Relaxed structures from a DFT study of anatase TiO2 with 1 Mg for Ti and 2 Sb for Ti in 8 formula units; lowest arrangement found, stress-free

They can include metastable forms, forms that only their symmetry keeps from distorting, and reference structures, such as a clean host or a free molecule. Many lattices were held, and may come from another functional. Learned potentials proposed many of the starting structures, and made any amorphous part.

A crystal, started in the anatase structure (MgTi5Sb2O16), loosely relaxed in PBEsol with the lattice free:
{"group": "Cm", "cell": {"a": 7.706, "b": 7.617, "c": 9.72, "beta": 90.39}, "sites": [["Mg", "2a", 0.2492, 0.5, 0.2473], ["O", "2a", 0.0049, 0, 0.2988], ["O", "2a", 0.2484, 0.5, 0.0292], ["O", "2a", 0.2526, 0, 0.0368], ["O", "2a", 0.2531, 0.5, 0.4693], ["O", "2a", 0.2569, 0, 0.4605], ["O", "2a", 0.4973, 0, 0.7098], ["O", "2a", 0.4984, 0.5, 0.7093], ["O", "2a", 0.4998, 0, 0.3048], ["O", "4b", 0.0037, 0.2532, 0.5491], ["O", "4b", 0.2491, 0.2486, 0.7918], ["O", "4b", 0.252, 0.2479, 0.1977], ["O", "4b", 0.4999, 0.2516, 0.9543], ["Sb", "2a", 0.0056, 0, 0.5035], ["Sb", "2a", 0.2552, 0, 0.2461], ["Ti", "2a", 0.0197, 0.5, 0.5013], ["Ti", "4b", 0.2499, 0.2583, 0.9965], ["Ti", "4b", 0.4903, 0.2438, 0.7588]]}

A crystal, started in the anatase structure (MgTi5Sb2O16), relaxed in PBEsol with the lattice free:
{"group": "P2", "cell": {"a": 5.406, "b": 5.408, "c": 9.816, "beta": 90.07}, "sites": [["Mg", "1b", 0, 0.2475, 0.5], ["O", "2e", 0.0017, 0.2421, 0.7173], ["O", "2e", 0.0078, 0.7489, 0.2018], ["O", "2e", 0.2503, 0.9973, 0.0405], ["O", "2e", 0.2508, 0.4986, 0.9541], ["O", "2e", 0.2577, 0.5098, 0.5503], ["O", "2e", 0.2604, 0.9919, 0.446], ["O", "2e", 0.4927, 0.2467, 0.2018], ["O", "2e", 0.4993, 0.7541, 0.288], ["Sb", "2e", 0.25, 0.4982, 0.7501], ["Ti", "1a", 0, 0.7623, 0], ["Ti", "1c", 0.5, 0.2312, 0], ["Ti", "1d", 0.5, 0.7548, 0.5], ["Ti", "2e", 0.2445, 0.0038, 0.2575]]}

A crystal, started in the anatase structure (MgTi5Sb2O16), relaxed in r2SCAN+rVV10 with the lattice free:
{"group": "P2", "cell": {"a": 5.402, "b": 5.403, "c": 9.747, "beta": 90.05}, "sites": [["Mg", "1b", 0, 0.248, 0.5], ["O", "2e", 0.0025, 0.2428, 0.7181], ["O", "2e", 0.0067, 0.748, 0.2036], ["O", "2e", 0.2502, 0.9974, 0.04], ["O", "2e", 0.2507, 0.4986, 0.9544], ["O", "2e", 0.2572, 0.5086, 0.5494], ["O", "2e", 0.2592, 0.9925, 0.4476], ["O", "2e", 0.4934, 0.2479, 0.2035], ["O", "2e", 0.4996, 0.7534, 0.7133], ["Sb", "2e", 0.2498, 0.4979, 0.7497], ["Ti", "1a", 0, 0.7617, 0], ["Ti", "1c", 0.5, 0.232, 0], ["Ti", "1d", 0.5, 0.7544, 0.5], ["Ti", "2e", 0.2441, 0.004, 0.2581]]}

A crystal, started in the anatase structure (MgTi5Sb2O16), relaxed in LDA with the lattice free:
{"group": "P2", "cell": {"a": 5.362, "b": 5.363, "c": 9.729, "beta": 90.06}, "sites": [["Mg", "1b", 0, 0.2471, 0.5], ["O", "2e", 0.0025, 0.241, 0.7172], ["O", "2e", 0.0084, 0.7479, 0.2021], ["O", "2e", 0.2503, 0.9973, 0.041], ["O", "2e", 0.2509, 0.4986, 0.9544], ["O", "2e", 0.2571, 0.5096, 0.5494], ["O", "2e", 0.26, 0.9928, 0.4466], ["O", "2e", 0.4921, 0.2475, 0.2021], ["O", "2e", 0.4999, 0.7548, 0.288], ["Sb", "2e", 0.2498, 0.4979, 0.7495], ["Ti", "1a", 0, 0.7615, 0], ["Ti", "1c", 0.5, 0.2324, 0], ["Ti", "1d", 0.5, 0.7557, 0.5], ["Ti", "2e", 0.2446, 0.0035, 0.2573]]}
